Relaxed crystal structures

YSI (Pmmn), relaxed in r2SCAN+D4:
{"group": "Pmmn", "origin": 2, "cell": {"a": 4.181, "b": 5.337, "c": 9.35}, "sites": [["Y", "2a", 0.25, 0.25, 0.1206], ["S", "2b", 0.25, 0.75, 0.0688], ["I", "2b", 0.25, 0.75, 0.6437]]}

LuOI (Cmcm), relaxed in r2SCAN+D4:
{"group": "Cmcm", "cell": {"a": 4.103, "b": 20.563, "c": 3.857}, "sites": [["Lu", "4c", 0, 0.2972, 0.25], ["O", "4c", 0, 0.76, 0.25], ["I", "4c", 0, 0.5925, 0.25]]}

LuSeCl (P21/m), relaxed in PBE:
{"group": "P2_1/m", "cell": {"a": 6.917, "b": 3.998, "c": 7.884, "beta": 111.83}, "sites": [["Lu", "2e", 0.2651, 0.25, 0.4868], ["Se", "2e", 0.6726, 0.25, 0.7214], ["Cl", "2e", 0.8402, 0.25, 0.3164]]}

LuTeCl (P21/m), relaxed in PBE:
{"group": "P2_1/m", "cell": {"a": 7.052, "b": 4.148, "c": 8.358, "beta": 113.49}, "sites": [["Lu", "2e", 0.258, 0.25, 0.487], ["Te", "2e", 0.6925, 0.25, 0.7445], ["Cl", "2e", 0.8364, 0.25, 0.3329]]}

YTeCl (P21/m), relaxed in r2SCAN+D4:
{"group": "P2_1/m", "cell": {"a": 7.213, "b": 4.222, "c": 7.919, "beta": 119.51}, "sites": [["Y", "2e", 0.2536, 0.25, 0.4848], ["Te", "2e", 0.7208, 0.25, 0.7701], ["Cl", "2e", 0.8136, 0.25, 0.3153]]}

LuSeF (Cmcm), relaxed in PBE:
{"group": "Cmcm", "cell": {"a": 5.521, "b": 11.412, "c": 4.042}, "sites": [["Lu", "4c", 0, 0.1466, 0.25], ["Se", "4c", 0, 0.6695, 0.25], ["F", "4c", 0, 0.9419, 0.25]]}

LuSeF (Cmcm), relaxed in r2SCAN+D4:
{"group": "Cmcm", "cell": {"a": 5.478, "b": 11.126, "c": 4.001}, "sites": [["Lu", "4c", 0, 0.1473, 0.25], ["Se", "4c", 0, 0.6647, 0.25], ["F", "4c", 0, 0.9415, 0.25]]}

YSeF (Cmcm), relaxed in r2SCAN+D4:
{"group": "Cmcm", "cell": {"a": 4.036, "b": 10.828, "c": 5.692}, "sites": [["Y", "4c", 0, 0.3585, 0.25], ["Se", "4c", 0, 0.6508, 0.25], ["F", "4c", 0, 0.9295, 0.25]]}
